Relaxed point defects in SiC (P3m1)

Each is one defect in a periodic cell, named by the atoms that it adds and removes. Nearby atoms may have rearranged, and its site needn't be the most stable one. Unless it was free, the lattice is the bulk crystal's, which may come from another functional.

One interstitial Be atom (BeC280Si280, charge +1, atomic moments summing to 0.2 μB), relaxed in r2SCAN:
561
Lattice="-6.1576 -10.6652 0 12.3152 -5.3326 0 1.5394 -7.9989 35.2431" pbc="T T T"
Si 1.539 -13.333 -0.003
Si 4.618 -13.333 -0.003
Si -3.079 -10.666 -0.002
Si 0 -10.666 -0.002
Si 3.079 -10.666 -0.003
Si 6.158 -10.666 -0.003
Si -4.618 -8 -0.003
Si -1.539 -8 -0.003
Si 1.539 -8 -0.002
Si 4.618 -8 -0.003
Si 7.697 -8 -0.003
Si -3.079 -5.334 -0.003
Si 0 -5.334 -0.003
Si 3.079 -5.334 -0.002
Si 6.157 -5.334 -0.003
Si 9.236 -5.334 -0.003
Si -1.539 -2.667 -0.003
Si 1.539 -2.667 -0.003
Si 4.618 -2.667 -0.002
Si 0 -0.001 -0.003
C 6.158 -16 1.884
C 1.54 -13.333 1.884
C 4.619 -13.333 1.884
C 7.697 -13.333 1.885
C -3.078 -10.667 1.885
C 0 -10.667 1.885
C 3.079 -10.667 1.884
C 6.158 -10.667 1.884
C 9.237 -10.667 1.884
C -1.539 -8 1.885
C 1.54 -8.001 1.885
C 4.619 -8.001 1.884
C 7.697 -8 1.884
C 10.776 -8.001 1.884
C 0.001 -5.334 1.885
C 3.079 -5.334 1.885
C 6.158 -5.334 1.884
C 9.237 -5.334 1.884
C 1.54 -2.668 1.885
C 4.619 -2.668 1.885
Si 3.079 -14.222 2.515
Si 6.158 -14.222 2.515
Si -4.618 -11.556 2.515
Si -1.539 -11.556 2.516
Si 1.54 -11.556 2.516
Si 4.619 -11.556 2.515
Si 7.698 -11.556 2.515
Si -3.078 -8.889 2.516
Si 0.001 -8.89 2.516
Si 3.079 -8.89 2.516
Si 6.158 -8.89 2.515
Si 9.237 -8.89 2.515
Si -1.539 -6.223 2.515
Si 1.54 -6.223 2.516
Si 4.619 -6.223 2.516
Si 7.698 -6.223 2.515
Si 10.776 -6.223 2.515
Si 0.001 -3.557 2.515
Si 3.079 -3.557 2.516
Si 6.158 -3.557 2.516
C 0.001 -14.223 4.409
C 3.08 -14.223 4.409
C 6.159 -14.223 4.409
C -4.617 -11.557 4.409
C -1.538 -11.557 4.41
C 1.541 -11.557 4.409
C 4.62 -11.557 4.409
C 7.698 -11.557 4.409
C -3.078 -8.891 4.409
C 0.001 -8.891 4.409
C 3.08 -8.891 4.409
C 6.159 -8.891 4.409
C 9.237 -8.89 4.409
C -1.539 -6.224 4.409
C 1.54 -6.224 4.41
C 4.619 -6.224 4.409
C 7.698 -6.224 4.409
C 10.776 -6.224 4.409
C 0.001 -3.558 4.409
C 3.079 -3.558 4.409
Si 6.158 -16.001 5.032
Si -1.538 -13.335 5.032
Si 1.54 -13.335 5.032
Si 4.619 -13.335 5.032
Si 7.698 -13.335 5.032
Si -3.078 -10.668 5.032
Si 0.001 -10.668 5.032
Si 3.08 -10.668 5.032
Si 6.159 -10.668 5.032
Si 9.237 -10.668 5.032
Si -1.538 -8.002 5.032
Si 1.541 -8.002 5.032
Si 4.619 -8.002 5.032
Si 7.698 -8.002 5.032
Si 10.776 -8.002 5.032
Si 0.001 -5.335 5.032
Si 3.079 -5.336 5.032
Si 6.158 -5.336 5.032
Si 9.237 -5.336 5.032
Si 1.54 -2.669 5.032
C 3.079 -16.003 6.921
C 6.158 -16.003 6.921
C -1.539 -13.336 6.922
C 1.54 -13.337 6.921
C 4.619 -13.337 6.921
C 7.697 -13.337 6.921
C -3.079 -10.67 6.922
C 0 -10.67 6.922
C 3.079 -10.671 6.921
C 6.158 -10.671 6.921
C 9.236 -10.671 6.921
C -1.54 -8.004 6.922
C 1.539 -8.004 6.922
C 4.618 -8.004 6.921
C 7.697 -8.004 6.921
C 10.775 -8.004 6.921
C -0.001 -5.338 6.921
C 3.079 -5.338 6.921
C 6.157 -5.338 6.921
C 1.539 -2.671 6.921
Si 1.539 -15.115 7.546
Si 4.618 -15.114 7.546
Si 7.696 -15.114 7.546
Si -3.079 -12.448 7.546
Si 0 -12.448 7.546
Si 3.079 -12.449 7.546
Si 6.157 -12.448 7.546
Si 9.236 -12.448 7.546
Si -1.539 -9.782 7.546
Si 1.54 -9.782 7.546
Si 4.618 -9.782 7.546
Si 7.697 -9.782 7.546
Si 10.775 -9.782 7.546
Si 0 -7.116 7.546
Si 3.079 -7.116 7.546
Si 6.157 -7.116 7.546
Si 9.236 -7.115 7.546
Si 12.314 -7.115 7.545
Si 1.539 -4.449 7.545
Si 4.618 -4.449 7.546
C 6.157 -17.781 9.436
C 1.539 -15.116 9.436
C 4.618 -15.115 9.437
C 7.697 -15.115 9.437
C -3.079 -12.449 9.437
C -0.001 -12.449 9.437
C 3.078 -12.449 9.436
C 6.157 -12.45 9.437
C 9.236 -12.45 9.437
C -1.54 -9.783 9.437
C 1.538 -9.783 9.437
C 4.618 -9.783 9.436
C 7.697 -9.784 9.437
C 10.775 -9.784 9.436
C -0.001 -7.117 9.437
C 3.078 -7.117 9.436
C 6.157 -7.117 9.436
C 9.236 -7.117 9.436
C 1.539 -4.45 9.436
C 4.618 -4.45 9.436
Si 4.617 -16.893 10.058
Si 0 -14.227 10.059
Si 3.078 -14.227 10.059
Si 6.157 -14.227 10.06
Si -4.619 -11.561 10.06
Si -1.54 -11.561 10.059
Si 1.539 -11.561 10.059
Si 4.617 -11.561 10.059
Si 7.696 -11.561 10.059
Si -3.079 -8.894 10.058
Si -0.001 -8.894 10.06
Si 3.078 -8.894 10.059
Si 6.157 -8.894 10.059
Si 9.236 -8.894 10.059
Si -1.54 -6.229 10.06
Si 1.539 -6.228 10.058
Si 4.617 -6.228 10.059
Si 7.696 -6.228 10.059
Si -0.001 -3.562 10.057
Si 3.078 -3.562 10.058
C 4.618 -16.894 11.949
C -3.08 -14.229 11.949
C 0 -14.228 11.949
C 3.078 -14.228 11.949
C 1.538 -11.561 11.95
C 4.617 -11.561 11.95
C 3.079 -8.895 11.95
C 6.157 -8.895 11.949
C 9.236 -8.896 11.95
C 12.314 -8.895 11.948
C 1.539 -6.229 11.949
C 4.618 -6.229 11.95
C 7.697 -6.229 11.95
C 7.697 -16.894 11.953
C 6.157 -14.227 11.954
C 9.235 -14.228 11.952
C -1.541 -11.561 11.952
C 7.696 -11.563 11.953
C 10.775 -11.563 11.954
C -0.002 -8.894 11.954
Si 3.078 -16.006 12.578
Si 6.155 -16.007 12.577
Si -4.619 -13.342 12.575
Si -1.54 -13.342 12.575
Si 1.538 -13.34 12.578
Si 4.615 -13.338 12.577
Si 7.697 -13.34 12.578
Si -3.08 -10.671 12.578
Si 0 -10.674 12.577
Si 3.078 -10.672 12.578
Si 6.155 -10.672 12.576
Si 9.235 -10.672 12.577
Si -1.543 -8.008 12.579
Si 1.541 -8.005 12.576
Si 4.618 -8.006 12.578
Si 7.696 -8.007 12.578
Si 10.775 -8.007 12.577
Si 0.001 -5.339 12.575
Si 3.079 -5.341 12.578
Si 6.157 -5.341 12.579
C -0.001 -16.008 14.474
C 3.077 -16.007 14.474
C 6.154 -16.008 14.474
C -4.62 -13.345 14.472
C -1.541 -13.345 14.471
C 1.537 -13.34 14.474
C 4.613 -13.339 14.472
C 7.696 -13.342 14.486
C -3.081 -10.673 14.485
C -0.003 -10.675 14.475
C 3.076 -10.674 14.475
C 6.152 -10.673 14.472
C 9.233 -10.674 14.475
C -1.547 -8.011 14.488
C 1.54 -8.006 14.472
C 4.617 -8.008 14.475
C 7.695 -8.008 14.474
C 10.774 -8.008 14.473
C 0.001 -5.341 14.471
C 3.078 -5.343 14.475
Si 1.539 -16.896 15.099
Si 4.612 -16.898 15.097
Si 7.691 -16.904 15.085
Si -3.079 -14.232 15.097
Si 0 -14.232 15.098
Si 3.074 -14.231 15.097
Si 6.147 -14.228 15.086
Si 9.23 -14.233 15.093
Si -1.539 -11.573 15.085
Si 1.54 -11.564 15.097
Si 4.614 -11.561 15.098
Si 7.688 -11.556 15.085
Si 10.779 -11.555 15.085
Si 0.008 -8.895 15.085
Si 3.08 -8.896 15.098
Si 6.155 -8.895 15.098
Si 9.235 -8.893 15.097
Si 12.311 -8.897 15.095
Si 1.54 -6.229 15.098
Si 4.619 -6.23 15.099
C 1.539 -16.894 16.989
C 4.616 -16.895 16.989
C 7.692 -16.914 16.978
C -3.077 -14.231 16.987
C 0 -14.23 16.989
C 3.074 -14.228 16.989
C 6.136 -14.221 16.979
C 9.232 -14.229 17.048
C -1.539 -11.58 16.98
C 1.539 -11.562 16.988
C 4.614 -11.559 16.989
C 7.68 -11.551 16.98
C 10.789 -11.55 16.978
C 0.018 -8.89 16.979
C 3.08 -8.893 16.989
C 6.155 -8.895 16.989
C 9.235 -8.894 16.988
C 12.315 -8.897 16.988
C 1.539 -6.229 16.99
C 4.621 -6.231 16.989
Si 3.075 -17.783 17.615
Si 6.149 -17.791 17.616
Si 7.611 -15.165 17.551
Si -1.538 -15.121 17.617
Si 1.538 -15.12 17.616
Si 4.602 -15.119 17.616
Si -3.083 -12.464 17.611
Si 0.01 -12.461 17.616
Si 3.077 -12.451 17.618
Si 6.143 -12.446 17.611
Si 9.238 -12.355 17.558
Si -1.458 -9.828 17.557
Si 1.553 -9.787 17.615
Si 4.618 -9.781 17.617
Si 7.694 -9.769 17.616
Si 10.775 -9.772 17.613
Si 0.006 -7.114 17.613
Si 3.084 -7.115 17.618
Si 6.16 -7.116 17.618
Si 1.542 -4.451 17.618
Be 9.238 -14.227 18.878
C 3.081 -17.782 19.505
C 6.165 -17.776 19.503
C -4.614 -15.116 19.505
C -1.536 -15.117 19.506
C 1.541 -15.112 19.505
C 4.625 -15.108 19.504
C 7.742 -15.087 19.487
C -3.08 -12.466 19.504
C 9.236 -12.496 19.489
C -0.01 -12.441 19.504
C 3.07 -12.443 19.506
C 6.138 -12.439 19.504
C -1.584 -9.754 19.489
C 1.526 -9.774 19.505
C 4.612 -9.78 19.506
C 7.696 -9.791 19.503
C 10.776 -9.791 19.503
C 0.017 -7.105 19.506
C 3.084 -7.115 19.506
C 6.161 -7.118 19.506
Si 4.618 -18.666 20.138
Si 7.688 -18.683 20.136
Si -3.075 -16.004 20.137
Si 0.005 -16.006 20.136
Si 3.08 -16.003 20.137
Si 6.147 -16.007 20.129
Si -1.532 -13.349 20.141
Si 1.536 -13.335 20.137
Si 4.598 -13.334 20.137
Si 0.001 -10.673 20.135
Si 3.074 -10.667 20.139
Si 6.148 -10.656 20.141
Si 9.233 -10.663 20.133
Si 12.327 -10.656 20.143
Si 1.558 -7.998 20.143
Si 4.621 -8.002 20.137
Si 7.699 -8.004 20.134
Si 9.243 -16.089 20.203
Si 7.623 -13.284 20.202
Si 10.849 -13.291 20.197
C 4.622 -18.666 22.02
C 7.699 -18.664 22.021
C -3.076 -15.999 22.023
C 0.003 -16.001 22.022
C 3.081 -15.997 22.02
C 6.168 -15.993 22.012
C 9.236 -16.001 22.045
C -1.539 -13.334 22.024
C 1.536 -13.33 22.021
C 4.616 -13.332 22.022
C 7.691 -13.328 22.044
C 10.781 -13.327 22.043
C -0.01 -10.658 22.016
C 3.076 -10.666 22.023
C 6.155 -10.664 22.023
C 9.238 -10.675 22.015
C 12.318 -10.666 22.024
C 1.541 -7.999 22.025
C 4.619 -7.999 22.023
C 7.7 -8.002 22.02
Si 4.618 -16.888 22.649
Si 6.159 -19.553 22.656
Si -1.536 -16.887 22.658
Si 1.542 -16.889 22.655
Si 7.691 -16.894 22.669
Si -3.077 -14.224 22.66
Si 0.001 -14.225 22.657
Si 3.075 -14.221 22.656
Si 6.147 -14.222 22.668
Si 9.235 -14.219 22.666
Si -1.533 -11.564 22.667
Si 1.539 -11.554 22.655
Si 4.615 -11.553 22.659
Si 7.692 -11.541 22.667
Si 10.783 -11.541 22.671
Si 0.013 -8.887 22.671
Si 3.082 -8.888 22.659
Si 6.158 -8.884 22.657
Si 9.239 -8.886 22.653
Si 1.544 -6.221 22.659
C 3.082 -19.553 24.543
C 6.161 -19.551 24.546
C -1.535 -16.885 24.549
C 1.544 -16.886 24.546
C 4.623 -16.883 24.541
C 0.003 -14.22 24.548
C 3.08 -14.218 24.546
C 9.238 -14.216 24.549
C 1.538 -11.551 24.546
C 4.619 -11.551 24.548
C 3.082 -8.886 24.549
C 6.16 -8.885 24.547
C 1.542 -6.219 24.55
C 7.697 -16.884 24.552
C -3.076 -14.219 24.55
C 6.157 -14.218 24.551
C -1.536 -11.552 24.552
C 7.699 -11.549 24.551
C 10.777 -11.55 24.553
C 0.002 -8.886 24.554
Si 1.542 -18.662 25.175
Si 4.621 -18.662 25.173
Si 7.699 -18.664 25.179
Si -3.074 -15.997 25.178
Si 0.004 -15.998 25.176
Si 3.082 -15.995 25.174
Si 6.157 -15.996 25.18
Si 9.238 -15.996 25.18
Si -1.536 -13.333 25.179
Si 1.54 -13.33 25.176
Si 4.616 -13.328 25.179
Si 7.696 -13.327 25.18
Si 10.778 -13.328 25.182
Si 0.003 -10.664 25.182
Si 3.079 -10.663 25.177
Si 6.156 -10.661 25.179
Si 9.237 -10.66 25.181
Si 12.32 -10.662 25.179
Si 1.544 -7.996 25.18
Si 4.621 -7.997 25.177
C 6.159 -21.328 27.062
C 1.541 -18.663 27.059
C 4.619 -18.662 27.058
C 7.697 -18.663 27.062
C -3.077 -15.996 27.062
C 0.002 -15.997 27.06
C 3.08 -15.997 27.059
C 6.157 -15.997 27.062
C 9.237 -15.996 27.062
C -1.538 -13.331 27.062
C 1.541 -13.331 27.06
C 4.618 -13.33 27.062
C 7.697 -13.33 27.062
C 10.777 -13.329 27.064
C 0.001 -10.664 27.064
C 3.08 -10.665 27.061
C 6.158 -10.663 27.062
C 9.237 -10.663 27.063
C 1.541 -7.997 27.063
C 4.62 -7.998 27.062
Si 4.619 -20.439 27.691
Si 7.699 -20.44 27.692
Si 0.002 -17.774 27.691
Si 3.08 -17.774 27.69
Si 6.157 -17.774 27.691
Si 9.237 -17.775 27.692
Si -1.537 -15.109 27.691
Si 1.541 -15.109 27.69
Si 4.617 -15.108 27.691
Si 7.696 -15.108 27.692
Si 10.777 -15.108 27.692
Si 0.002 -12.442 27.692
Si 3.079 -12.442 27.691
Si 6.156 -12.44 27.692
Si 9.236 -12.44 27.692
Si 12.317 -12.44 27.692
Si 1.541 -9.775 27.692
Si 4.618 -9.775 27.692
Si 7.697 -9.774 27.692
Si 3.081 -7.108 27.692
C 4.618 -20.441 29.576
C 7.697 -20.441 29.576
C -3.078 -17.774 29.576
C 0.001 -17.775 29.576
C 3.079 -17.775 29.575
C 6.157 -17.775 29.576
C 9.237 -17.775 29.576
C -1.539 -15.108 29.576
C 1.54 -15.109 29.575
C 4.618 -15.109 29.576
C 7.697 -15.108 29.576
C 10.776 -15.108 29.576
C 0 -12.442 29.576
C 3.079 -12.442 29.576
C 6.158 -12.442 29.576
C 9.236 -12.442 29.576
C 12.316 -12.442 29.576
C 1.54 -9.776 29.576
C 4.618 -9.776 29.576
C 7.697 -9.776 29.576
Si 7.698 -22.218 30.21
Si 0 -19.552 30.21
Si 3.079 -19.552 30.21
Si 6.158 -19.552 30.21
Si 9.237 -19.552 30.21
Si -1.539 -16.886 30.21
Si 1.54 -16.886 30.209
Si 4.618 -16.886 30.209
Si 7.697 -16.886 30.21
Si 10.776 -16.886 30.21
Si 0 -14.22 30.209
Si 3.078 -14.22 30.209
Si 6.157 -14.22 30.21
Si 9.236 -14.22 30.21
Si 12.316 -14.219 30.21
Si 1.539 -11.553 30.21
Si 4.617 -11.553 30.21
Si 7.697 -11.553 30.21
Si 10.776 -11.553 30.21
Si 3.079 -8.887 30.21
C 7.696 -22.22 32.101
C -0.001 -19.553 32.101
C 3.078 -19.553 32.101
C 6.157 -19.553 32.101
C 9.236 -19.553 32.101
C -1.54 -16.887 32.101
C 1.539 -16.887 32.101
C 4.617 -16.887 32.101
C 7.696 -16.887 32.101
C 10.775 -16.887 32.101
C -0.001 -14.221 32.101
C 3.078 -14.221 32.101
C 6.157 -14.221 32.101
C 9.236 -14.221 32.101
C 12.314 -14.221 32.101
C 1.539 -11.554 32.101
C 4.617 -11.554 32.101
C 7.696 -11.554 32.101
C 10.775 -11.554 32.101
C 3.078 -8.888 32.101
Si 1.539 -20.442 32.727
Si 4.618 -20.442 32.727
Si 7.696 -20.442 32.727
Si -3.079 -17.776 32.727
Si -0.001 -17.776 32.727
Si 3.078 -17.776 32.727
Si 6.157 -17.776 32.727
Si 9.236 -17.776 32.727
Si -1.54 -15.11 32.727
Si 1.539 -15.11 32.727
Si 4.617 -15.11 32.727
Si 7.696 -15.11 32.727
Si 10.775 -15.11 32.727
Si 0 -12.443 32.727
Si 3.078 -12.444 32.727
Si 6.157 -12.443 32.727
Si 9.236 -12.443 32.727
Si 12.315 -12.443 32.727
Si 1.539 -9.777 32.727
Si 4.617 -9.777 32.727
C 6.157 -23.109 34.613
C 1.539 -20.442 34.614
C 4.618 -20.442 34.613
C 7.697 -20.443 34.613
C -3.079 -17.776 34.613
C 0 -17.776 34.613
C 3.079 -17.776 34.613
C 6.157 -17.776 34.613
C 9.236 -17.776 34.613
C -1.539 -15.11 34.613
C 1.539 -15.11 34.613
C 4.618 -15.11 34.613
C 7.697 -15.11 34.613
C 10.776 -15.11 34.613
C 0 -12.444 34.613
C 3.079 -12.444 34.613
C 6.157 -12.443 34.614
C 9.236 -12.444 34.613
C 1.539 -9.777 34.613
C 4.618 -9.777 34.614
